Relaxed structures from a DFT study of these cases:
- MoOCl4 adsorbed on a full inhibitor layer of butylphosphonic acid (bound by BuPO3H2 → PC4H10O3* + ½ H2; 5.9 per nm²) on bare Mo(110)
- the reaction [C4H9O3P]H* + MoOCl4 → [C4H9O3P]MoOCl3* + HCl at a full inhibitor layer of butylphosphonic acid (bound by BuPO3H2 → PC4H10O3* + ½ H2; 5.9 per nm²) on bare Mo(110)
- the reaction MoOCl4 → MoOCl3* + Cl* at a full inhibitor layer of butylphosphonic acid (bound by BuPO3H2 → PC4H10O3* + ½ H2; 5.9 per nm²) on bare Mo(110)
- the reaction MoOCl4 → MoCl4* + O* at a full inhibitor layer of butylphosphonic acid (bound by BuPO3H2 → PC4H10O3* + ½ H2; 5.9 per nm²) on bare Mo(110)
- MoOCl4 adsorbed on a full inhibitor layer of butylphosphonic acid (bound by BuPO3H2 → PC4H10O3* + ½ H2; 5.9 per nm²), less one molecule per cell, on bare Mo(110)
- the reaction MoOCl4 → MoOCl3* + Cl* at a full inhibitor layer of butylphosphonic acid (bound by BuPO3H2 → PC4H10O3* + ½ H2; 5.9 per nm²), less one molecule per cell, on bare Mo(110)
- the reaction [C4H9O3P]H* + MoOCl4 → [C4H9O3P]MoOCl3* + HCl at a full inhibitor layer of butylphosphonic acid (bound by BuPO3H2 → PC4H10O3* + ½ H2; 5.9 per nm²), less one molecule per cell, on bare Mo(110)

They can include metastable forms and reference structures, such as a clean host or a free molecule. Learned potentials proposed many of the starting structures, and made any amorphous part.

A slab (C36Cl4H90Mo89O28P9), relaxed in r2SCAN+rVV10 with the first 44 atoms held:
256
Lattice="12.9631 0 0 -6.1003 11.8623 0 0 0 32.5" pbc="T T F"
Mo 6.482 0 6
Mo 9.15 0.539 6
Mo 11.819 1.078 6
Mo 1.525 1.618 6
Mo 4.194 2.157 6
Mo 6.863 2.696 6
Mo 9.532 3.235 6
Mo -0.762 3.774 6
Mo 1.906 4.314 6
Mo 4.575 4.853 6
Mo 7.244 5.392 6
Mo -3.05 5.931 6
Mo -0.381 6.47 6
Mo 2.288 7.01 6
Mo 4.957 7.549 6
Mo 7.625 8.088 6
Mo -2.669 8.627 6
Mo 0 9.166 6
Mo 2.669 9.706 6
Mo 5.338 10.245 6
Mo -4.957 10.784 6
Mo -2.288 11.323 6
Mo 0 0 8.223
Mo 2.669 0.539 8.223
Mo 5.338 1.078 8.223
Mo 8.007 1.618 8.223
Mo 10.676 2.157 8.223
Mo 0.381 2.696 8.223
Mo 3.05 3.235 8.223
Mo 5.719 3.774 8.223
Mo 8.388 4.314 8.223
Mo -1.906 4.853 8.223
Mo 0.763 5.392 8.223
Mo 3.431 5.931 8.223
Mo 6.1 6.47 8.223
Mo 8.769 7.01 8.223
Mo -1.525 7.549 8.223
Mo 1.144 8.088 8.223
Mo 3.813 8.627 8.223
Mo 6.482 9.166 8.223
Mo -3.813 9.706 8.223
Mo -1.144 10.245 8.223
Mo 1.525 10.784 8.223
Mo 4.194 11.323 8.223
Mo 6.491 0.004 10.445
Mo 11.818 1.086 10.44
Mo 9.528 3.236 10.448
Mo 7.244 5.382 10.445
Mo -0.399 6.466 10.438
Mo 2.284 6.985 10.445
Mo 7.626 8.098 10.446
Mo -2.673 8.62 10.443
Mo 2.671 9.72 10.432
Mo 5.345 10.25 10.436
Mo -2.293 11.343 10.421
Mo 9.145 0.535 10.479
Mo 1.536 1.63 10.463
Mo 4.205 2.169 10.477
Mo 6.861 2.697 10.459
Mo -0.762 3.772 10.456
Mo 1.909 4.313 10.495
Mo 4.559 4.849 10.479
Mo -3.046 5.933 10.478
Mo 4.965 7.547 10.456
Mo 0 9.159 10.45
Mo -4.965 10.778 10.464
Mo 1.115 8.063 12.512
Mo 3.85 8.641 12.496
Mo -1.135 10.253 12.494
Mo 2.656 0.581 12.591
Mo 5.349 1.059 12.616
Mo 8.031 1.555 12.592
Mo 10.684 2.184 12.614
Mo 0.363 2.661 12.638
Mo 5.75 3.791 12.638
Mo -1.947 4.918 12.591
Mo 0.731 5.401 12.608
Mo 6.089 6.492 12.558
Mo 8.76 7.031 12.581
Mo -3.81 9.723 12.587
Mo 4.196 11.32 12.611
Mo -6.069 11.832 12.558
Mo 3.042 3.252 12.704
Mo 8.394 4.254 12.653
Mo 3.448 5.929 12.705
Mo -1.503 7.565 12.749
Mo 6.469 9.156 12.735
Mo 1.53 10.732 12.713
O -1.163 9.11 14.374
O 6.747 10.576 14.45
O 7.844 0.198 14.472
O 3.734 7.722 14.506
O 6.199 7.755 14.529
O 1.32 9.207 14.458
O 2.857 1.538 14.554
O 3.137 4.74 14.596
O -1.842 6.305 14.594
O 10.773 2.441 14.72
O 0.688 5.213 14.746
O 8.69 6.832 14.739
O 5.263 0.971 14.797
O 0.293 2.312 14.826
O 5.839 3.874 14.766
O 8.346 3.853 14.769
O -3.787 10.078 14.78
O 4.129 11.474 14.816
P 0.037 9.357 15.313
H -0.263 11.58 15.347
H 1.011 0.938 15.408
H 2.658 7.218 15.388
P 4.964 7.997 15.415
H 4.7 10.231 15.38
P 8.955 0.093 15.537
H 9.576 2.123 15.55
H -0.438 4.708 15.517
P 1.999 5.179 15.539
H 7.605 6.211 15.472
P -2.97 6.751 15.544
H -3.008 8.914 15.542
P -5.063 10.58 15.472
P 4.007 1.418 15.569
P -0.972 2.636 15.626
H 4.753 3.402 15.609
P 7.102 4.121 15.607
O -0.075 10.764 15.931
O 1.141 0.165 16.028
O 4.905 9.43 15.978
O -0.974 4.099 16.134
O 7.078 5.593 16.091
O 2.246 6.612 16.082
O 9.085 1.499 16.177
O 4.224 2.797 16.239
O -2.737 8.165 16.151
H -0.306 7.355 16.539
H 4.655 6.042 16.746
H 7.389 8.637 16.738
H 9.594 4.765 16.793
C 0.072 8.348 16.79
H 2.287 9.971 16.778
H -2.656 11.266 16.756
H 11.539 0.702 16.941
H 6.711 2.185 16.916
H 1.549 3.255 16.872
C 3.817 0.39 17.031
C 9.923 5.773 17.045
C 4.947 7.072 16.957
H 1.121 8.199 17.041
C 7.732 9.641 16.995
C 2.653 10.966 17.023
C 7.042 3.2 17.144
C 1.911 4.264 17.075
C 11.905 1.708 17.16
H 4.856 0.232 17.337
H -1.997 5.663 17.347
H 5.989 7.014 17.271
H -4.192 9.504 17.314
H 3.695 10.815 17.326
H 2.952 4.145 17.382
H -0.019 1.582 17.475
H 8.079 3.105 17.474
H -1.654 9.291 17.709
H 3.096 7.847 17.82
H 0.095 5.104 17.931
H 8.084 6.504 17.938
H 5.908 10.386 17.903
H 2.025 1.173 17.978
H 10.091 2.543 18.013
H 5.193 4.007 17.962
C -0.655 8.963 17.989
H 0.854 11.709 17.98
C 4.133 7.673 18.109
C 3.072 0.986 18.225
C 1.138 4.944 18.211
C 9.133 6.379 18.209
C 6.958 10.244 18.166
C 1.916 11.59 18.205
C 11.127 2.361 18.305
C 6.219 3.812 18.279
H -0.123 9.855 18.32
H 8.41 0.73 18.395
H 1.566 5.931 18.404
H -3.441 7.373 18.434
H 4.55 8.645 18.381
H -5.601 11.234 18.398
H 3.514 1.953 18.484
H -1.398 3.336 18.536
H 6.648 4.776 18.565
H -1.154 7.025 18.768
H 3.785 5.762 19.029
C -0.764 7.978 19.14
H 5.81 1.9 19.171
H 8.923 4.48 19.203
H 6.705 8.348 19.153
H -3.366 10.94 19.156
H 10.744 0.493 19.295
H 0.819 3.099 19.27
C 4.17 6.746 19.32
H 1.784 9.707 19.255
C 3.153 0.053 19.429
C 7.07 9.351 19.399
C 11.154 1.479 19.547
C 6.202 2.876 19.483
C 1.198 4.105 19.484
C 9.231 5.502 19.454
H 0.229 7.756 19.546
C 2.093 10.739 19.46
H 5.214 6.579 19.613
H 8.126 9.224 19.661
H 3.161 10.682 19.702
H -1.894 11.726 19.671
H 12.196 1.301 19.839
H 7.234 2.691 19.805
H 2.246 3.969 19.773
H -2.682 5.429 19.764
H -2.646 8.783 19.855
H 2.333 7.442 20.245
C -1.663 8.503 20.241
H 7.344 6.113 20.33
H 1.387 0.801 20.437
H 4.351 3.584 20.36
H -0.631 4.866 20.374
H 5.26 10.043 20.376
H 0.251 11.346 20.426
H 9.341 2.247 20.451
C 3.382 7.28 20.505
C 0.419 4.719 20.638
C 8.398 6.028 20.613
C 6.319 9.895 20.604
C 1.319 11.283 20.649
C 2.439 0.598 20.655
C 10.388 2.077 20.717
C 5.39 3.408 20.653
H -1.237 9.391 20.712
H 7.758 0.424 20.918
H 0.817 5.694 20.926
H 8.736 7.013 20.937
H 3.78 8.236 20.851
H 6.728 10.856 20.922
H 2.892 1.535 20.988
H 10.811 3.038 21.019
H 5.794 4.355 21.019
H -1.821 7.735 20.999
H 3.405 6.588 21.348
H 5.385 2.703 21.485
H 0.448 4.083 21.524
H 8.463 5.369 21.48
H 6.391 9.214 21.453
H 1.422 10.644 21.527
H -3.614 11.755 21.486
H 10.406 1.417 21.585
Cl 0.649 8.197 22.875
Cl -3.752 8.949 23.028
Cl -1.179 10.831 23.105
Cl -1.921 6.311 23.192
Mo -1.527 8.579 23.642
O -1.461 8.604 25.287

A slab (C36Cl4H90Mo89O28P9), relaxed in r2SCAN+rVV10 with the first 44 atoms held:
256
Lattice="12.9631 0 0 -6.1003 11.8623 0 0 0 32.5" pbc="T T F"
Mo 6.482 0 6
Mo 9.15 0.539 6
Mo 11.819 1.078 6
Mo 1.525 1.618 6
Mo 4.194 2.157 6
Mo 6.863 2.696 6
Mo 9.532 3.235 6
Mo -0.762 3.774 6
Mo 1.906 4.314 6
Mo 4.575 4.853 6
Mo 7.244 5.392 6
Mo -3.05 5.931 6
Mo -0.381 6.47 6
Mo 2.288 7.01 6
Mo 4.957 7.549 6
Mo 7.625 8.088 6
Mo -2.669 8.627 6
Mo 0 9.166 6
Mo 2.669 9.706 6
Mo 5.338 10.245 6
Mo -4.957 10.784 6
Mo -2.288 11.323 6
Mo 0 0 8.223
Mo 2.669 0.539 8.223
Mo 5.338 1.078 8.223
Mo 8.007 1.618 8.223
Mo 10.676 2.157 8.223
Mo 0.381 2.696 8.223
Mo 3.05 3.235 8.223
Mo 5.719 3.774 8.223
Mo 8.388 4.314 8.223
Mo -1.906 4.853 8.223
Mo 0.763 5.392 8.223
Mo 3.431 5.931 8.223
Mo 6.1 6.47 8.223
Mo 8.769 7.01 8.223
Mo -1.525 7.549 8.223
Mo 1.144 8.088 8.223
Mo 3.813 8.627 8.223
Mo 6.482 9.166 8.223
Mo -3.813 9.706 8.223
Mo -1.144 10.245 8.223
Mo 1.525 10.784 8.223
Mo 4.194 11.323 8.223
Mo 9.527 3.235 10.445
Mo 7.244 5.38 10.44
Mo -0.4 6.465 10.435
Mo 2.284 6.989 10.441
Mo 7.629 8.098 10.449
Mo -2.673 8.62 10.448
Mo 2.67 9.723 10.432
Mo 5.353 10.253 10.437
Mo -2.294 11.342 10.426
Mo 6.489 0.004 10.454
Mo 9.147 0.536 10.484
Mo 11.822 1.085 10.45
Mo 1.531 1.624 10.452
Mo 4.203 2.165 10.465
Mo 6.861 2.692 10.466
Mo -0.763 3.768 10.454
Mo 1.91 4.316 10.484
Mo 4.568 4.854 10.459
Mo -3.047 5.931 10.475
Mo 4.964 7.547 10.452
Mo -0.003 9.16 10.45
Mo -4.96 10.783 10.479
Mo 1.112 8.063 12.509
Mo 3.853 8.644 12.486
Mo -1.134 10.249 12.507
Mo 2.682 0.594 12.625
Mo 5.322 1.056 12.634
Mo 8.037 1.555 12.599
Mo 10.69 2.181 12.622
Mo 0.383 2.655 12.649
Mo 3.019 3.306 12.612
Mo 5.737 3.79 12.628
Mo -1.952 4.904 12.587
Mo 0.728 5.411 12.6
Mo 6.088 6.479 12.55
Mo 8.759 7.016 12.581
Mo -3.803 9.718 12.602
Mo 4.204 11.315 12.615
Mo -6.062 11.827 12.58
Mo 8.392 4.253 12.651
Mo 3.445 5.95 12.717
Mo -1.509 7.56 12.747
Mo 6.468 9.143 12.736
Mo 1.53 10.735 12.712
O -1.157 9.09 14.384
O 7.855 0.181 14.486
O 3.727 7.649 14.465
O 6.19 7.707 14.517
O 1.331 9.172 14.462
O 6.744 10.503 14.463
O 3.11 4.705 14.58
O -1.854 6.258 14.578
O 2.804 1.114 14.734
O 10.81 2.399 14.722
O 8.304 3.757 14.746
O 0.671 5.222 14.733
O 8.68 6.783 14.74
O 5.281 0.93 14.823
O 0.337 2.371 14.782
O 5.793 3.801 14.761
O -3.813 9.957 14.811
O 4.139 11.435 14.812
P 0.05 9.316 15.32
H 2.621 7.189 15.378
P 4.946 7.928 15.393
H 4.681 10.168 15.363
H -0.208 11.531 15.359
P 8.973 0.064 15.543
H 1.627 0.636 15.516
H -0.473 4.703 15.521
P 1.978 5.151 15.527
H 7.603 6.128 15.458
P -2.978 6.693 15.541
P -5.092 10.44 15.517
P 4.029 1.266 15.645
H 9.645 2.074 15.559
P -0.916 2.617 15.608
H 4.684 3.298 15.557
P 7.065 4.038 15.59
H -3.026 8.855 15.558
O -0.047 10.721 15.95
O 4.856 9.358 15.959
O -0.972 4.076 16.14
O 7.066 5.512 16.07
O 2.242 6.581 16.081
O -4.972 11.86 16.126
O 9.129 1.463 16.187
O 4.119 2.715 16.179
O -2.725 8.098 16.155
H -0.293 7.308 16.536
H 4.624 5.97 16.715
H 9.578 4.694 16.767
C 0.079 8.301 16.792
H 7.278 8.478 16.757
H 2.309 9.935 16.777
H 11.615 0.67 16.901
H 6.687 2.096 16.89
H 1.544 3.227 16.871
C 4.927 6.995 16.932
H -2.541 11.174 16.924
C 9.906 5.7 17.03
H 1.128 8.158 17.049
C 7.658 9.467 17.011
C 2.673 10.93 17.025
C 11.976 1.674 17.132
C 7.01 3.113 17.124
C 1.898 4.24 17.067
C 3.923 0.313 17.161
H 5.969 6.921 17.239
H -2.016 5.585 17.338
H -4.269 9.297 17.323
H 3.717 10.782 17.324
H 0.052 1.543 17.443
H 2.942 4.129 17.366
H 4.958 0.184 17.488
H 8.047 3.022 17.454
H -1.655 9.231 17.708
H 3.093 7.789 17.814
H 0.083 5.06 17.941
H 8.065 6.424 17.93
H 5.867 10.268 17.942
H 2.095 1.127 18.011
H 10.162 2.52 17.982
H 5.145 3.87 17.951
C -0.656 8.907 17.991
H 0.877 11.666 17.99
C 4.129 7.597 18.094
C 1.131 4.915 18.209
C 9.115 6.293 18.198
C 6.919 10.106 18.188
C 1.94 11.546 18.212
C 3.13 0.944 18.309
C 11.191 2.312 18.281
C 6.181 3.716 18.26
H -0.128 9.799 18.331
H 8.434 0.684 18.41
H 1.549 5.908 18.394
H -3.457 7.284 18.436
H 4.561 8.561 18.371
H -5.615 11.091 18.392
H -1.323 3.274 18.542
H 6.581 4.699 18.523
H 3.563 1.917 18.56
H -1.152 6.962 18.753
H 3.757 5.685 19.002
C -0.769 7.914 19.135
H 10.76 0.429 19.221
H 5.85 1.809 19.198
H 8.897 4.385 19.169
H 6.652 8.235 19.223
H 1.804 9.653 19.241
H 0.859 3.066 19.275
C 4.161 6.66 19.297
H -3.369 10.923 19.262
C 9.214 5.401 19.432
C 7.037 9.238 19.438
C 3.152 0.036 19.534
C 11.186 1.4 19.501
C 6.212 2.804 19.483
C 1.216 4.082 19.485
H 0.222 7.694 19.548
C 2.116 10.681 19.458
H 5.204 6.473 19.579
H -2.698 5.317 19.733
H 8.096 9.1 19.685
H 3.184 10.618 19.697
H 12.221 1.193 19.798
H 7.254 2.661 19.794
H 2.269 3.969 19.77
H -2.66 8.707 19.838
H -1.908 11.701 19.822
H 2.347 7.387 20.244
C -1.678 8.43 20.231
H 7.338 6.015 20.328
H 9.38 2.18 20.408
H 4.352 3.48 20.368
H -0.625 4.804 20.382
H 5.256 9.991 20.424
H 0.276 11.272 20.438
H 1.355 0.815 20.462
C 3.394 7.199 20.494
C 0.43 4.681 20.641
C 8.392 5.916 20.603
C 6.316 9.827 20.64
C 2.398 0.612 20.722
C 10.421 1.983 20.678
C 5.397 3.333 20.653
H -1.261 9.319 20.708
C 1.346 11.213 20.654
H 3.817 8.141 20.847
H 7.781 0.355 20.927
H 0.807 5.665 20.926
H 8.741 6.893 20.942
H 6.75 10.787 20.925
H 10.859 2.928 21.009
H 5.782 4.293 21.002
H -1.839 7.659 20.985
H 2.844 1.553 21.052
H 3.408 6.497 21.329
H 10.418 1.301 21.53
H 5.417 2.639 21.495
H 0.476 4.047 21.528
H 8.456 5.242 21.459
H 6.387 9.166 21.505
H 1.457 10.569 21.527
H -3.688 11.784 21.566
Cl 0.623 8.137 22.882
Cl -3.778 8.888 22.991
Cl -1.206 10.773 23.082
Cl -1.947 6.252 23.188
Mo -1.56 8.522 23.628
O -1.513 8.553 25.273

A slab (C36Cl4H90Mo89O28P9, net moment 0.8 μB), relaxed in r2SCAN+rVV10 with the first 44 atoms held:
256
Lattice="12.9631 0 0 -6.1003 11.8623 0 0 0 32.5" pbc="T T F"
Mo 6.482 0 6
Mo 9.15 0.539 6
Mo 11.819 1.078 6
Mo 1.525 1.618 6
Mo 4.194 2.157 6
Mo 6.863 2.696 6
Mo 9.532 3.235 6
Mo -0.762 3.774 6
Mo 1.906 4.314 6
Mo 4.575 4.853 6
Mo 7.244 5.392 6
Mo -3.05 5.931 6
Mo -0.381 6.47 6
Mo 2.288 7.01 6
Mo 4.957 7.549 6
Mo 7.625 8.088 6
Mo -2.669 8.627 6
Mo 0 9.166 6
Mo 2.669 9.706 6
Mo 5.338 10.245 6
Mo -4.957 10.784 6
Mo -2.288 11.323 6
Mo 0 0 8.223
Mo 2.669 0.539 8.223
Mo 5.338 1.078 8.223
Mo 8.007 1.618 8.223
Mo 10.676 2.157 8.223
Mo 0.381 2.696 8.223
Mo 3.05 3.235 8.223
Mo 5.719 3.774 8.223
Mo 8.388 4.314 8.223
Mo -1.906 4.853 8.223
Mo 0.763 5.392 8.223
Mo 3.431 5.931 8.223
Mo 6.1 6.47 8.223
Mo 8.769 7.01 8.223
Mo -1.525 7.549 8.223
Mo 1.144 8.088 8.223
Mo 3.813 8.627 8.223
Mo 6.482 9.166 8.223
Mo -3.813 9.706 8.223
Mo -1.144 10.245 8.223
Mo 1.525 10.784 8.223
Mo 4.194 11.323 8.223
Mo 6.492 0.004 10.444
Mo 11.818 1.086 10.44
Mo 9.529 3.236 10.447
Mo 7.244 5.382 10.445
Mo -0.398 6.466 10.438
Mo 2.284 6.985 10.444
Mo 7.626 8.097 10.447
Mo -2.673 8.62 10.443
Mo 2.671 9.719 10.432
Mo 5.346 10.251 10.435
Mo -2.293 11.343 10.421
Mo 9.145 0.535 10.479
Mo 1.536 1.63 10.463
Mo 4.205 2.169 10.477
Mo 6.861 2.697 10.458
Mo -0.761 3.772 10.457
Mo 1.909 4.313 10.495
Mo 4.559 4.849 10.479
Mo -3.046 5.933 10.477
Mo 4.965 7.547 10.455
Mo 0 9.159 10.45
Mo -4.964 10.777 10.465
Mo 1.116 8.063 12.512
Mo 3.85 8.641 12.496
Mo -1.135 10.253 12.494
Mo 2.656 0.581 12.592
Mo 5.349 1.06 12.616
Mo 8.032 1.556 12.591
Mo 10.684 2.183 12.614
Mo 0.363 2.66 12.639
Mo 5.75 3.791 12.638
Mo -1.947 4.917 12.592
Mo 0.73 5.401 12.608
Mo 6.089 6.491 12.558
Mo 8.76 7.031 12.581
Mo -3.809 9.722 12.588
Mo 4.196 11.319 12.61
Mo -6.069 11.832 12.558
Mo 3.041 3.253 12.706
Mo 8.394 4.254 12.653
Mo 3.448 5.93 12.704
Mo -1.503 7.564 12.748
Mo 6.47 9.155 12.735
Mo 1.529 10.733 12.713
O -1.161 9.109 14.369
O 6.749 10.576 14.447
O 7.845 0.197 14.466
O 2.857 1.541 14.549
O 3.734 7.727 14.504
O 6.198 7.755 14.525
O 1.321 9.208 14.453
O 3.139 4.742 14.593
O -1.843 6.304 14.589
O 10.773 2.443 14.717
O 0.691 5.212 14.742
O 8.692 6.833 14.735
O 5.261 0.971 14.793
O 0.29 2.311 14.822
O 5.839 3.874 14.762
O 8.345 3.854 14.765
O -3.786 10.08 14.776
O 4.129 11.476 14.812
P 0.039 9.356 15.311
H -0.264 11.58 15.343
H 1.01 0.938 15.406
H 2.658 7.219 15.385
P 4.965 7.998 15.415
H 4.703 10.233 15.377
P 8.955 0.093 15.534
H 9.574 2.124 15.545
H -0.437 4.709 15.514
P 2 5.179 15.54
H 7.606 6.212 15.469
P -2.969 6.75 15.543
H -3.007 8.914 15.538
P -5.062 10.58 15.473
P 4.006 1.419 15.569
P -0.973 2.636 15.626
H 4.752 3.403 15.606
P 7.102 4.122 15.607
O -0.074 10.764 15.927
O 1.141 0.166 16.025
O 4.909 9.432 15.975
O -0.974 4.101 16.13
O 7.078 5.595 16.086
O 2.246 6.613 16.079
O -2.734 8.165 16.146
O 9.082 1.5 16.171
O 4.224 2.798 16.236
H -0.302 7.354 16.536
H 4.656 6.044 16.746
H 7.39 8.637 16.739
H 9.595 4.765 16.792
C 0.075 8.348 16.787
H 2.288 9.971 16.775
H -2.655 11.267 16.757
H 11.538 0.704 16.942
H 6.711 2.186 16.915
H 1.55 3.256 16.873
C 3.817 0.391 17.031
C 9.923 5.774 17.043
C 4.947 7.074 16.957
H 1.124 8.2 17.039
C 7.733 9.642 16.995
C 2.654 10.967 17.02
C 7.042 3.201 17.143
C 1.911 4.265 17.075
C 11.904 1.71 17.16
H 4.857 0.235 17.336
H -1.997 5.665 17.346
H 5.989 7.017 17.271
H -4.191 9.505 17.315
H 3.696 10.817 17.323
H 2.952 4.146 17.382
H -0.02 1.583 17.476
H 8.079 3.107 17.473
H -1.652 9.293 17.704
H 3.096 7.85 17.819
H 0.095 5.105 17.931
H 8.083 6.507 17.936
H 5.908 10.388 17.904
H 2.026 1.176 17.979
H 10.09 2.547 18.014
H 5.193 4.008 17.962
C -0.654 8.963 17.985
H 0.855 11.712 17.978
C 4.133 7.675 18.108
C 3.073 0.988 18.226
C 1.138 4.946 18.21
C 9.133 6.38 18.207
C 6.959 10.246 18.166
C 1.918 11.592 18.203
C 11.127 2.364 18.305
C 6.219 3.813 18.279
H -0.121 9.855 18.317
H 8.413 0.731 18.393
H 1.566 5.933 18.404
H -3.441 7.374 18.433
H 4.55 8.647 18.381
H -5.599 11.235 18.398
H 3.515 1.955 18.484
H -1.399 3.338 18.536
H 6.649 4.776 18.565
H -1.152 7.024 18.761
H 3.784 5.763 19.027
C -0.765 7.978 19.135
H 5.811 1.9 19.17
H 8.923 4.481 19.2
H 6.706 8.348 19.153
H -3.363 10.941 19.156
H 10.743 0.496 19.296
H 0.821 3.1 19.27
C 4.169 6.748 19.319
H 1.785 9.708 19.25
C 3.155 0.055 19.429
C 7.07 9.352 19.399
C 11.154 1.481 19.547
C 6.203 2.876 19.482
C 1.198 4.107 19.484
C 9.23 5.503 19.452
H 0.227 7.758 19.546
C 2.095 10.739 19.456
H 5.212 6.581 19.612
H 8.126 9.225 19.663
H 3.164 10.68 19.696
H -1.893 11.729 19.673
H 12.196 1.304 19.838
H 7.235 2.691 19.803
H 2.247 3.972 19.773
H -2.684 5.431 19.763
H -2.65 8.784 19.841
H 2.331 7.444 20.245
C -1.668 8.504 20.231
H 7.342 6.113 20.326
H 1.386 0.801 20.436
H 4.352 3.584 20.36
H -0.632 4.868 20.373
H 5.259 10.043 20.375
H 0.255 11.345 20.427
H 9.342 2.251 20.452
C 3.38 7.282 20.504
C 0.419 4.721 20.637
C 8.395 6.028 20.61
C 6.318 9.896 20.603
C 1.324 11.282 20.646
C 2.439 0.599 20.655
C 10.389 2.081 20.717
C 5.39 3.408 20.652
H -1.244 9.391 20.705
H 7.764 0.423 20.915
H 0.815 5.696 20.927
H 8.734 7.012 20.936
H 3.779 8.237 20.852
H 6.728 10.857 20.921
H 2.891 1.536 20.989
H 10.812 3.041 21.02
H 5.795 4.354 21.019
H -1.829 7.736 20.989
H 3.404 6.589 21.347
H 5.386 2.702 21.484
H 0.447 4.086 21.523
H 8.461 5.37 21.477
H 6.392 9.216 21.452
H 1.428 10.642 21.522
H -3.612 11.755 21.485
H 10.407 1.42 21.585
Cl 0.644 8.196 22.84
Cl -3.769 8.95 22.986
Cl -1.931 6.302 23.145
Cl -1.189 10.837 23.07
Mo -1.539 8.577 23.622
O -1.48 8.595 25.267
